Relaxed structures from a DFT study of In on Si's site at the 90° Shockley partial in Si (Fd-3m)

They can include metastable forms and reference structures, such as a clean host or a free molecule. Learned potentials proposed many of the starting structures, and made any amorphous part.

The defect in the dipole's cell (InSi575, charge +1), relaxed in r2SCAN:
576
Lattice="18.8602 -18.9094 0.0129 21.0645 18.9094 -0.0214 0 0 15.3992" pbc="T T T"
Si 19.645 -16.149 0.016
Si 21.836 -15.35 0.019
Si 15.063 -12.996 0.017
Si 21.736 -12.99 0.013
Si 17.286 -12.204 0.015
Si 23.924 -12.162 0.011
Si 17.261 -9.834 0.012
Si 23.898 -9.818 0.008
Si 19.486 -9.052 0.009
Si 19.518 -6.688 0.011
Si 26.128 -6.697 0.001
Si 8.262 -5.88 0.009
Si 15.069 -5.893 0.004
Si 21.744 -5.902 0.007
Si 28.342 -5.929 0.022
Si 28.387 -3.583 0.033
Si 15.168 -3.527 0.004
Si 21.85 -3.54 0.008
Si 3.686 -2.759 0.019
Si 17.44 -2.755 0.004
Si 24.082 -2.754 -0.001
Si 17.739 -0.405 0.013
Si 1.087 0.395 0.027
Si 19.976 0.397 -0.006
Si 20.26 2.749 0.006
Si 7.344 2.79 0.001
Si 13.747 2.894 0.016
Si 29.285 3.423 0.039
Si 22.508 3.542 0.005
Si 15.956 3.604 0.007
Si 29.367 5.828 0.026
Si 16.019 5.941 0.01
Si 22.622 5.902 0.004
Si 18.23 6.708 0.003
Si 24.866 6.676 0.007
Si 31.604 6.69 -0.009
Si 24.899 9.045 0.004
Si 11.645 9.063 -0.008
Si 18.253 9.057 0.006
Si 13.853 9.826 0.026
Si 20.463 9.844 -0.001
Si 27.133 9.828 0.014
Si 20.428 12.202 -0.004
Si 27.107 12.204 0.001
Si 16.025 12.944 -0.009
Si 22.638 12.992 -0.005
Si 22.539 15.353 -0.008
Si 18.117 16.117 -0.014
Si 3.35 -0.399 0.079
Si 7.632 0.427 0.072
Si 13.828 12.16 0.059
Si 30.601 -2.841 0.161
Si 13.351 0.612 0.262
Si 31.144 -0.595 0.678
Si 11.137 0.616 1.254
Si 33.364 -0.578 1.663
Si 11.721 -3.425 1.806
Si 10.58 2.866 1.76
Si 16.318 -16.149 1.938
Si 18.525 -15.352 1.942
Si 18.415 -12.991 1.937
Si 25.024 -12.958 1.922
Si 13.896 -12.216 1.936
Si 20.625 -12.202 1.935
Si 13.911 -9.836 1.928
Si 20.592 -9.843 1.932
Si 27.188 -9.817 1.907
Si 29.408 -9.092 1.926
Si 9.433 -9.035 1.942
Si 16.141 -9.042 1.938
Si 22.801 -9.047 1.934
Si 29.403 -6.772 1.933
Si 16.174 -6.671 1.94
Si 22.827 -6.696 1.932
Si 9.435 -6.633 1.93
Si 18.417 -5.899 1.936
Si 25.041 -5.919 1.925
Si 11.688 -5.823 1.869
Si 25.124 -3.571 1.928
Si 4.837 -3.536 1.948
Si 18.521 -3.535 1.941
Si 33.752 -2.876 1.93
Si 14.056 -2.701 1.908
Si 20.769 -2.749 1.93
Si 27.57 -0.464 1.883
Si 21.047 -0.396 1.914
Si 23.316 0.39 1.864
Si 37.709 0.397 1.911
Si 23.619 2.741 1.919
Si 4.081 2.761 1.933
Si 16.968 2.756 1.937
In 32.684 3.351 1.917
Si 19.193 3.544 1.933
Si 25.91 3.489 1.916
Si 6.234 3.608 1.904
Si 12.715 3.729 1.921
Si 19.302 5.901 1.93
Si 25.991 5.867 1.922
Si 32.712 5.939 1.918
Si 12.737 6.036 1.931
Si 14.953 6.737 1.935
Si 21.526 6.694 1.929
Si 8.345 6.768 1.863
Si 28.27 9.03 1.938
Si 14.956 9.066 1.947
Si 21.562 9.056 1.928
Si 17.158 9.846 1.93
Si 23.787 9.843 1.926
Si 17.12 12.191 1.928
Si 23.761 12.209 1.924
Si 19.318 12.98 1.923
Si 25.985 13.006 1.927
Si 19.216 15.331 1.915
Si 21.404 16.141 1.915
Si 21.082 18.502 1.922
Si 31.598 -6.004 2.021
Si 27.334 -2.809 1.957
Si 7.061 -2.706 1.955
Si 14.53 -0.373 2.01
Si 4.482 0.412 1.999
Si 16.747 0.4 1.962
Si 30.213 2.583 2.037
Si 28.252 6.63 1.96
Si 31.578 -3.677 2.091
Si 6.793 -0.341 2.106
Si 29.742 0.297 2.316
Si 11.235 -0.342 3.461
Si 34.293 0.326 3.702
Si 9.474 3.683 3.695
Si 26.09 -9.071 3.839
Si 12.775 -9.026 3.846
Si 12.793 -6.628 3.826
Si 24.07 -2.761 3.85
Si 10.66 -2.648 3.754
Si 24.287 -0.405 3.827
Si 36.584 -0.432 3.792
Si 1.106 0.402 3.846
Si 26.501 0.367 3.781
Si 13.688 2.782 3.827
Si 22.521 3.538 3.845
Si 22.633 5.904 3.849
Si 9.451 6.008 3.765
Si 24.879 6.681 3.845
Si 24.916 9.059 3.847
Si 20.42 12.192 3.85
Si 27.15 12.252 3.847
Si 22.628 12.982 3.847
Si 22.522 15.341 3.841
Si 18.12 16.134 3.84
Si 19.651 -16.146 3.867
Si 21.84 -15.345 3.868
Si 15.057 -13.01 3.852
Si 21.731 -12.991 3.861
Si 17.281 -12.214 3.859
Si 23.927 -12.195 3.856
Si 23.888 -9.851 3.855
Si 10.536 -9.843 3.882
Si 17.261 -9.845 3.857
Si 19.485 -9.06 3.858
Si 19.519 -6.697 3.857
Si 26.091 -6.742 3.851
Si 28.308 -6.041 3.855
Si 15.054 -5.867 3.863
Si 21.742 -5.905 3.856
Si 8.324 -5.8 3.864
Si 28.326 -3.734 3.865
Si 34.817 -3.606 3.879
Si 15.128 -3.49 3.87
Si 21.846 -3.548 3.854
Si 8.312 -3.387 3.854
Si 3.661 -2.768 3.864
Si 17.42 -2.742 3.867
Si 3.337 -0.407 3.869
Si 17.724 -0.391 3.923
Si 13.431 0.425 3.901
Si 19.994 0.395 3.873
Si 20.272 2.749 3.855
Si 26.95 2.703 3.9
Si 34.072 2.664 3.941
Si 7.299 2.893 3.856
Si 36.246 3.529 3.86
Si 15.903 3.552 3.857
Si 29.36 5.82 3.911
Si 15.996 5.906 3.86
Si 18.212 6.686 3.853
Si 31.603 6.678 3.858
Si 11.645 6.773 3.852
Si 18.242 9.038 3.851
Si 11.64 9.093 3.859
Si 13.86 9.817 3.878
Si 20.452 9.833 3.853
Si 27.155 9.859 3.855
Si 13.843 12.141 3.909
Si 16.024 12.959 3.862
Si 30.464 -2.872 4.028
Si 29.268 3.415 3.99
Si 7.705 0.603 4.121
Si 29.897 -0.625 4.53
Si 9.909 0.606 5.122
Si 27.686 -0.618 5.526
Si 10.45 2.85 5.627
Si 11.711 -3.433 5.739
Si 33.417 -0.444 5.713
Si 37.711 0.398 5.707
Si 8.359 6.748 5.715
Si 21.109 18.509 5.746
Si 16.336 -16.147 5.794
Si 18.539 -15.355 5.803
Si 18.412 -12.994 5.788
Si 25.022 -12.944 5.795
Si 13.938 -12.208 5.779
Si 20.622 -12.207 5.787
Si 13.912 -9.83 5.768
Si 20.586 -9.849 5.785
Si 27.194 -9.829 5.761
Si 22.795 -9.06 5.78
Si 29.402 -9.067 5.795
Si 9.424 -9.024 5.8
Si 16.147 -9.049 5.78
Si 16.178 -6.68 5.778
Si 22.815 -6.712 5.782
Si 29.397 -6.745 5.803
Si 9.431 -6.631 5.793
Si 31.603 -6.005 5.844
Si 18.422 -5.906 5.781
Si 25.026 -5.945 5.776
Si 11.681 -5.828 5.764
Si 4.821 -3.552 5.781
Si 25.086 -3.609 5.779
Si 18.53 -3.546 5.781
Si 27.294 -2.9 5.771
Si 20.778 -2.752 5.78
Si 33.703 -2.803 5.788
Si 7.032 -2.707 5.771
Si 14.018 -2.694 5.818
Si 21.06 -0.401 5.793
Si 4.321 0.407 5.821
Si 16.587 0.406 5.846
Si 23.296 0.401 5.776
Si 16.955 2.75 5.785
Si 4.083 2.772 5.782
Si 23.582 2.753 5.79
Si 19.189 3.537 5.777
Si 25.846 3.527 5.795
Si 32.878 3.498 5.808
Si 6.243 3.629 5.799
Si 12.662 3.584 5.753
Si 12.705 5.929 5.763
Si 19.3 5.898 5.778
Si 25.974 5.894 5.782
Si 32.782 5.878 5.765
Si 14.918 6.695 5.784
Si 21.527 6.685 5.774
Si 28.232 6.662 5.806
Si 14.94 9.036 5.8
Si 21.561 9.048 5.775
Si 28.26 9.051 5.789
Si 17.149 9.815 5.776
Si 23.787 9.831 5.773
Si 17.124 12.159 5.772
Si 23.756 12.199 5.769
Si 19.313 12.982 5.774
Si 25.978 12.992 5.771
Si 19.219 15.339 5.769
Si 21.41 16.144 5.768
Si 31.575 -3.683 5.899
Si 6.529 -0.373 5.883
Si 14.266 -0.334 5.947
Si 30.637 2.681 5.876
Si 31.232 0.371 6.164
Si 9.815 -0.373 7.308
Si 26.775 0.332 7.54
Si 10.411 -2.68 7.597
Si 24.453 -0.409 7.641
Si 34.516 0.374 7.598
Si 9.472 3.675 7.585
Si 9.443 5.998 7.642
Si 19.659 -16.147 7.724
Si 21.847 -15.347 7.723
Si 15.067 -12.997 7.711
Si 21.738 -12.988 7.713
Si 17.29 -12.204 7.714
Si 23.926 -12.16 7.711
Si 10.547 -9.863 7.714
Si 17.259 -9.836 7.711
Si 23.899 -9.817 7.708
Si 12.784 -9.053 7.696
Si 19.485 -9.052 7.71
Si 26.108 -9.037 7.686
Si 12.813 -6.667 7.674
Si 19.518 -6.689 7.711
Si 26.128 -6.697 7.701
Si 8.26 -5.875 7.714
Si 15.068 -5.897 7.705
Si 21.745 -5.901 7.708
Si 28.342 -5.93 7.723
Si 28.384 -3.585 7.732
Si 34.807 -3.637 7.687
Si 8.186 -3.504 7.7
Si 15.167 -3.53 7.705
Si 21.852 -3.54 7.71
Si 3.686 -2.759 7.72
Si 17.439 -2.757 7.705
Si 24.087 -2.752 7.701
Si 17.737 -0.406 7.714
Si 36.727 -0.408 7.659
Si 1.092 0.396 7.73
Si 19.973 0.396 7.696
Si 20.254 2.748 7.71
Si 27.024 2.694 7.666
Si 34.009 2.709 7.732
Si 7.347 2.791 7.699
Si 13.746 2.894 7.715
Si 29.338 3.429 7.74
Si 22.499 3.542 7.712
Si 36.229 3.546 7.7
Si 15.953 3.605 7.706
Si 29.365 5.828 7.719
Si 16.018 5.941 7.71
Si 22.621 5.902 7.706
Si 31.612 6.643 7.692
Si 11.649 6.74 7.683
Si 18.229 6.708 7.703
Si 24.865 6.678 7.708
Si 24.897 9.046 7.705
Si 11.645 9.062 7.691
Si 18.253 9.056 7.705
Si 13.853 9.824 7.725
Si 20.462 9.845 7.7
Si 27.132 9.827 7.715
Si 20.427 12.203 7.698
Si 27.107 12.204 7.702
Si 16.026 12.937 7.69
Si 22.637 12.992 7.696
Si 22.539 15.353 7.693
Si 18.106 16.135 7.687
Si 3.354 -0.399 7.781
Si 7.633 0.428 7.771
Si 13.828 12.158 7.759
Si 30.598 -2.851 7.857
Si 13.35 0.612 7.962
Si 31.14 -0.605 8.357
Si 11.136 0.616 8.954
Si 33.346 -0.606 9.359
Si 11.72 -3.425 9.506
Si 10.58 2.867 9.46
Si 16.326 -16.143 9.638
Si 18.533 -15.346 9.641
Si 18.421 -12.986 9.637
Si 25.026 -12.957 9.622
Si 13.895 -12.256 9.636
Si 20.63 -12.198 9.635
Si 13.89 -9.863 9.628
Si 20.596 -9.839 9.632
Si 27.189 -9.818 9.607
Si 16.13 -9.063 9.637
Si 29.408 -9.094 9.626
Si 9.433 -9.041 9.642
Si 22.805 -9.041 9.633
Si 29.402 -6.774 9.633
Si 16.165 -6.686 9.64
Si 22.835 -6.689 9.632
Si 9.436 -6.636 9.63
Si 18.411 -5.907 9.636
Si 25.05 -5.908 9.625
Si 11.687 -5.824 9.569
Si 25.142 -3.555 9.629
Si 4.838 -3.536 9.648
Si 18.517 -3.542 9.64
Si 33.749 -2.896 9.628
Si 20.767 -2.752 9.63
Si 14.055 -2.701 9.608
Si 21.046 -0.399 9.613
Si 27.615 -0.426 9.584
Si 23.317 0.389 9.563
Si 37.712 0.404 9.612
Si 23.622 2.74 9.619
Si 4.093 2.762 9.632
Si 16.962 2.755 9.637
Si 32.733 3.387 9.628
Si 19.185 3.545 9.633
Si 25.918 3.489 9.615
Si 6.243 3.61 9.604
Si 12.715 3.729 9.62
Si 32.718 5.803 9.619
Si 19.3 5.902 9.63
Si 25.993 5.867 9.622
Si 12.736 6.036 9.631
Si 14.952 6.737 9.635
Si 21.524 6.694 9.628
Si 8.346 6.769 9.562
Si 28.27 9.027 9.638
Si 14.956 9.066 9.647
Si 21.56 9.056 9.628
Si 17.158 9.843 9.63
Si 23.784 9.844 9.626
Si 17.121 12.187 9.628
Si 23.76 12.21 9.624
Si 19.315 12.987 9.623
Si 25.984 13.006 9.626
Si 19.21 15.341 9.614
Si 21.401 16.142 9.615
Si 21.084 18.503 9.623
Si 31.596 -6.008 9.72
Si 27.358 -2.784 9.658
Si 7.06 -2.701 9.655
Si 14.528 -0.373 9.709
Si 4.487 0.414 9.699
Si 16.744 0.4 9.661
Si 30.383 2.649 9.732
Si 28.256 6.627 9.659
Si 31.572 -3.682 9.791
Si 6.795 -0.338 9.805
Si 29.813 0.339 10.024
Si 11.235 -0.341 11.161
Si 34.253 0.34 11.375
Si 9.476 3.683 11.396
Si 26.092 -9.068 11.539
Si 12.775 -9.032 11.546
Si 12.792 -6.632 11.524
Si 24.075 -2.758 11.548
Si 10.66 -2.647 11.453
Si 24.296 -0.402 11.523
Si 36.568 -0.413 11.484
Si 1.112 0.404 11.543
Si 26.514 0.371 11.476
Si 33.981 2.709 11.508
Si 13.686 2.782 11.528
Si 22.514 3.538 11.538
Si 36.215 3.53 11.533
Si 22.633 5.904 11.547
Si 9.451 6.008 11.466
Si 24.879 6.683 11.543
Si 24.914 9.06 11.545
Si 20.419 12.192 11.546
Si 27.15 12.252 11.545
Si 22.627 12.983 11.546
Si 22.522 15.341 11.539
Si 18.109 16.146 11.537
Si 19.667 -16.144 11.558
Si 21.852 -15.341 11.563
Si 15.062 -13.011 11.557
Si 21.735 -12.989 11.56
Si 17.286 -12.214 11.559
Si 23.929 -12.193 11.556
Si 10.546 -9.869 11.563
Si 17.26 -9.847 11.558
Si 23.891 -9.848 11.555
Si 19.485 -9.06 11.556
Si 19.52 -6.698 11.556
Si 26.095 -6.739 11.55
Si 28.311 -6.037 11.554
Si 15.052 -5.871 11.562
Si 21.744 -5.904 11.555
Si 8.322 -5.795 11.558
Si 28.331 -3.729 11.565
Si 34.817 -3.616 11.576
Si 15.126 -3.493 11.569
Si 21.849 -3.547 11.552
Si 8.311 -3.383 11.551
Si 3.662 -2.768 11.562
Si 17.418 -2.744 11.565
Si 3.341 -0.408 11.567
Si 17.721 -0.393 11.621
Si 13.43 0.425 11.601
Si 19.991 0.395 11.57
Si 20.267 2.748 11.551
Si 26.987 2.7 11.578
Si 7.302 2.893 11.557
Si 15.901 3.553 11.557
Si 29.359 5.821 11.618
Si 15.995 5.906 11.56
Si 31.611 6.634 11.559
Si 18.211 6.686 11.553
Si 11.646 6.772 11.552
Si 18.242 9.038 11.552
Si 11.64 9.092 11.559
Si 13.859 9.816 11.578
Si 20.451 9.834 11.551
Si 27.153 9.858 11.554
Si 13.842 12.14 11.61
Si 16.025 12.951 11.561
Si 30.466 -2.865 11.729
Si 29.33 3.42 11.687
Si 7.706 0.603 11.822
Si 29.911 -0.612 12.238
Si 9.909 0.606 12.823
Si 27.691 -0.612 13.225
Si 10.45 2.85 13.329
Si 11.711 -3.432 13.437
Si 33.413 -0.451 13.4
Si 37.712 0.396 13.4
Si 8.358 6.748 13.414
Si 21.11 18.509 13.437
Si 16.339 -16.147 13.47
Si 18.54 -15.354 13.475
Si 18.413 -12.993 13.488
Si 25.023 -12.944 13.496
Si 13.939 -12.207 13.483
Si 20.622 -12.206 13.486
Si 13.912 -9.83 13.47
Si 20.587 -9.848 13.484
Si 27.194 -9.829 13.46
Si 22.796 -9.059 13.478
Si 29.401 -9.066 13.494
Si 9.423 -9.024 13.477
Si 16.147 -9.048 13.48
Si 16.179 -6.68 13.477
Si 22.817 -6.711 13.481
Si 29.397 -6.744 13.502
Si 9.431 -6.631 13.477
Si 31.602 -6.003 13.544
Si 18.422 -5.906 13.479
Si 25.028 -5.942 13.475
Si 11.681 -5.828 13.461
Si 4.822 -3.552 13.479
Si 25.089 -3.606 13.478
Si 18.53 -3.545 13.478
Si 27.299 -2.895 13.47
Si 20.778 -2.752 13.477
Si 33.702 -2.807 13.477
Si 7.032 -2.707 13.469
Si 14.017 -2.694 13.516
Si 21.061 -0.401 13.488
Si 4.322 0.407 13.521
Si 16.587 0.406 13.544
Si 23.296 0.402 13.468
Si 16.955 2.75 13.484
Si 4.083 2.772 13.481
Si 23.585 2.753 13.472
Si 19.189 3.537 13.475
Si 25.85 3.527 13.467
Si 32.883 3.5 13.459
Si 6.242 3.629 13.5
Si 12.661 3.583 13.455
Si 12.705 5.929 13.463
Si 19.3 5.898 13.477
Si 25.975 5.894 13.478
Si 32.784 5.88 13.482
Si 14.918 6.695 13.485
Si 21.527 6.685 13.473
Si 28.233 6.662 13.513
Si 14.939 9.036 13.5
Si 21.561 9.048 13.473
Si 28.26 9.051 13.485
Si 17.149 9.815 13.477
Si 23.787 9.831 13.472
Si 17.123 12.159 13.474
Si 23.756 12.198 13.468
Si 19.313 12.981 13.469
Si 25.978 12.992 13.469
Si 19.219 15.338 13.46
Si 21.41 16.144 13.464
Si 31.573 -3.681 13.602
Si 6.529 -0.373 13.582
Si 14.266 -0.334 13.646
Si 30.643 2.684 13.602
Si 31.238 0.374 13.885
Si 9.815 -0.374 15.009
Si 26.762 0.331 15.237
Si 10.411 -2.681 15.296
Si 24.446 -0.41 15.336
Si 34.549 0.339 15.264
Si 26.993 2.697 15.347
Si 34.103 2.657 15.301
Si 9.469 3.675 15.286
Si 9.442 5.998 15.342
Si 10.537 -9.835 15.395
Si 12.783 -9.046 15.396
Si 26.107 -9.037 15.385
Si 12.815 -6.663 15.372
Si 34.806 -3.629 15.387
Si 8.187 -3.508 15.397
Si 36.746 -0.434 15.351
Si 36.264 3.543 15.37
Si 11.649 6.74 15.383
